Relaxed structures: Pmmn Cu3Al(100) on P63mc AlN(10-10)

2 cells of Cu3Al(100) on 3 of AlN(10-10), with [010] along [0001]; the film is strained by +3.4% and −2.4% in the plane and −0.3% along its normal. The learned potential PET-MAD placed the film on the substrate, for up to three pairs of terminations. DFT then relaxed up to 6 Å on each side of the interface, with the rest of the substrate held and the rest of the film rigid, and the same atoms of each slab alone.

The interface (54 Al, 36 Cu and 42 N atoms), relaxed in r2SCAN+rVV10:
132
Lattice="0 4.9718 0 -9.3047 0 0 0 0 43.2" pbc="T T F"
N -6.205 3.088 6.856
N -3.103 3.088 6.856
N -0.002 3.088 6.856
Al -6.206 4.838 7.053
Al -3.104 4.838 7.053
Al -0.003 4.838 7.053
Al -7.755 2.504 7.623
Al -4.653 2.504 7.623
Al -1.552 2.504 7.623
N -7.756 0.605 7.686
N -4.655 0.605 7.686
N -1.553 0.605 7.686
N -7.755 3.065 9.496
N -4.654 3.065 9.496
N -1.552 3.065 9.496
Al -7.755 4.949 9.532
Al -4.654 4.949 9.532
Al -1.552 4.949 9.532
N -6.205 0.586 10.382
N -3.103 0.586 10.382
N -0.002 0.586 10.382
Al -6.204 2.49 10.378
Al -3.103 2.49 10.378
Al -0.001 2.49 10.378
N -6.203 3.066 12.177
N -3.102 3.066 12.177
N 0 3.066 12.177
Al -6.203 4.963 12.177
Al -3.102 4.963 12.177
Al 0 4.963 12.177
N -7.754 0.58 13.072
N -4.652 0.58 13.072
N -1.551 0.58 13.072
Al -7.754 2.478 13.072
Al -4.652 2.478 13.072
Al -1.551 2.478 13.072
N -7.754 3.066 14.863
N -4.652 3.066 14.863
N -1.551 3.066 14.863
Al -7.754 4.963 14.863
Al -4.652 4.963 14.863
Al -1.551 4.963 14.863
N -6.203 0.58 15.758
N -3.102 0.58 15.758
N 0 0.58 15.758
Al -6.203 2.478 15.758
Al -3.102 2.478 15.758
Al 0 2.478 15.758
N -6.203 3.066 17.549
N -3.102 3.066 17.549
N 0 3.066 17.549
Al -6.203 4.963 17.549
Al -3.102 4.963 17.549
Al 0 4.963 17.549
N -7.754 0.58 18.444
N -4.652 0.58 18.444
N -1.551 0.58 18.444
Al -7.754 2.478 18.444
Al -4.652 2.478 18.444
Al -1.551 2.478 18.444
N -7.743 3.07 20.235
N -4.661 3.071 20.233
N -1.549 3.074 20.227
Al -7.744 4.969 20.247
Al -4.661 4.969 20.247
Al -1.55 4.969 20.229
N -3.101 0.592 21.113
N 0.001 0.591 21.112
Al -9.3 2.483 21.113
Al -6.201 2.482 21.148
Al -3.104 2.484 21.111
N -6.202 0.583 21.179
Al -3.072 0.014 22.91
Al -0.027 0.012 22.907
N -9.293 3.097 22.891
N -3.109 3.1 22.885
Al -6.202 0 23.004
N -6.198 3.076 22.953
N -7.806 0.591 23.828
N -4.599 0.595 23.835
N -1.548 0.642 23.778
Al -7.762 2.492 23.84
Al -4.631 2.497 23.843
Al -1.552 2.512 23.758
Al -8.351 0.241 25.669
Al -4.064 0.244 25.678
Cu -1.561 1.299 25.886
Cu -1.527 3.812 25.983
Cu -6.197 3.843 26.067
Cu -6.21 1.494 26.157
Cu -8.518 2.772 26.152
Cu -3.844 2.782 26.161
Cu -2.522 0.107 27.921
Cu -7.13 0.151 28.02
Cu -0.133 1.383 27.976
Cu -4.745 1.413 28.089
Al -2.377 2.587 28.079
Cu -4.815 3.928 28.122
Cu -0.159 3.94 28.08
Al -7.12 2.647 28.193
Al -8.55 0.166 30.117
Al -3.881 0.169 30.129
Cu -6.221 1.388 30.145
Cu -1.569 1.371 30.108
Cu -8.626 2.641 30.148
Cu -3.921 2.651 30.142
Cu -1.595 3.87 30.128
Cu -6.238 3.889 30.167
Cu -7.087 0.152 32.208
Cu -2.435 0.152 32.208
Cu -4.771 1.394 32.211
Cu -0.119 1.394 32.211
Al -7.083 2.639 32.212
Al -2.431 2.639 32.212
Cu -4.771 3.883 32.211
Cu -0.119 3.883 32.211
Al -8.559 0.153 34.28
Al -3.906 0.153 34.28
Cu -6.228 1.402 34.275
Cu -1.576 1.402 34.275
Cu -8.546 2.638 34.264
Cu -3.894 2.638 34.264
Cu -6.229 3.877 34.275
Cu -1.577 3.877 34.275
Cu -7.106 0.152 36.335
Cu -2.453 0.152 36.335
Cu -4.778 1.396 36.331
Cu -0.126 1.396 36.331
Cu -4.779 3.88 36.33
Cu -0.126 3.88 36.33
Al -7.11 2.639 36.429
Al -2.458 2.639 36.429

The strained slab of Pmmn Cu3Al(100) alone (12 Al and 36 Cu atoms), relaxed in r2SCAN+rVV10:
48
Lattice="0 4.9718 0 -9.3047 0 0 0 0 24" pbc="T T F"
Al -8.525 0.188 6.757
Al -3.873 0.188 6.757
Cu -6.214 1.435 6.847
Cu -1.562 1.435 6.847
Cu -8.539 2.674 6.837
Cu -3.886 2.674 6.837
Cu -6.214 3.913 6.847
Cu -1.561 3.913 6.847
Cu -7.114 0.188 8.916
Cu -2.462 0.188 8.916
Cu -4.785 1.424 8.892
Cu -0.133 1.424 8.892
Al -7.103 2.674 8.895
Al -2.451 2.674 8.895
Cu -4.785 3.925 8.892
Cu -0.132 3.925 8.892
Al -8.573 0.188 10.958
Al -3.92 0.188 10.958
Cu -6.239 1.436 10.963
Cu -1.587 1.436 10.963
Cu -8.588 2.674 10.957
Cu -3.936 2.674 10.957
Cu -6.238 3.913 10.963
Cu -1.586 3.913 10.963
Cu -7.092 0.189 13.031
Cu -2.439 0.189 13.031
Cu -4.776 1.431 13.033
Cu -0.124 1.431 13.033
Al -7.088 2.676 13.034
Al -2.435 2.676 13.034
Cu -4.776 3.92 13.034
Cu -0.123 3.92 13.034
Al -8.563 0.19 15.103
Al -3.911 0.19 15.103
Cu -6.233 1.439 15.097
Cu -1.58 1.439 15.097
Cu -8.551 2.675 15.087
Cu -3.898 2.675 15.087
Cu -6.234 3.913 15.097
Cu -1.581 3.913 15.097
Cu -7.11 0.189 17.158
Cu -2.458 0.189 17.158
Cu -4.783 1.433 17.153
Cu -0.131 1.433 17.153
Cu -4.783 3.917 17.153
Cu -0.131 3.917 17.153
Al -7.114 2.676 17.251
Al -2.462 2.676 17.251
